Trigonal Ag2MnWO6 from first principles

Ag2MnWO6 was built from Ag2MnTeO6 (R3; itself a constructed crystal) by replacing Te by W.

Method
r2SCAN: meta-GGA DFT (VASP), gave the structure
HSE06: hybrid DFT (VASP), at the r2SCAN geometry
PBEsol: plane-wave DFT (VASP), relaxed for itself

Computing times, on virtual CPUs of a shared Intel Xeon server
Method | k-points | One run
r2SCAN (VASP) | 6×6×6 | not given
PBEsol (VASP) | 6×6×6 | not given
LAK (VASP) | 6×6×6 | not given
mBEEF (VASP) | 6×6×6 | not given
PBE0-1/3 (VASP) | 3×3×3 | not given
HSE06 (VASP) | 3×3×3 | not given
PBEsol+DMFT (w2dynamics) | 8×8×8 | 14 min on 8 CPUs
One run is the wall time to compute the 10-atom cell from scratch, at fixed geometry with those k-points, plus any analysis of its bands, orbitals and charges, which differs between methods. DMFT's k-points and times are for primitive cells, which can have fewer atoms, and one run covers its bands and all the iterations of its loop.

A machine-learned potential finds that this structure, once disturbed, distorts and gains at least 12 meV per atom. Spin-orbit coupling is left out of the properties listed below, though the crystal holds W. The formation energy's elemental references include antiferromagnetic fcc Mn. The spins were started parallel, and another order may lie lower.

Structure
The crystal is trigonal (R3). Its primitive cell in POSCAR format:
Ag2MnWO6
1.0
2.5586 1.4772 5.5168
-2.5586 1.4772 5.5168
0 -2.9544 5.5168
O Mn Ag W
6 1 2 1
Direct
0.3088 0.5467 0.9142
0.5467 0.9142 0.3088
0.9142 0.3088 0.5467
0.1827 0.7959 0.4006
0.7959 0.4006 0.1827
0.4006 0.1827 0.7959
0.5195 0.5195 0.5195
0.0031 0.0031 0.0031
0.7183 0.7183 0.7183
0.1991 0.1991 0.1991

Stability
At 0 K, the machine-learned potential SevenNet-0+D3(BJ) finds no imaginary vibration in a supercell of 80 atoms.

Properties
Property | r2SCAN | HSE06 | PBEsol
Band gap (eV) | 1.63 | 2.63 | 1.12
Formation energy (eV/atom) | −1.585 | n/a | −1.406
Spin moment per atom (μB) | 0.30 | 0.30 | 0.30
Volume per atom (Å³) | 12.51 | n/a | 12.21

In r2SCAN the valence edge is mainly Ag d and O p. PBE0-1/3 typically makes a semiconductor's gap 1.1 eV too wide. The hybrid PBE0-1/3 in the program VASP disagrees on the band gap, giving 4.01 eV. Dynamical mean-field theory (PBEsol+DMFT in w2dynamics; U = 6.8 eV and J = 0.76 eV on Mn d; a static U of 8 eV on O p) describes the paramagnet at 600 K. Such results depend on U and J, and a gap is typically 0.6 eV off. The paramagnet is an insulator, whose states are 6% Mn d just below the gap and 24% just above. It has a gap of about 1.4 eV and unscreened d moments of up to 3.0 μB.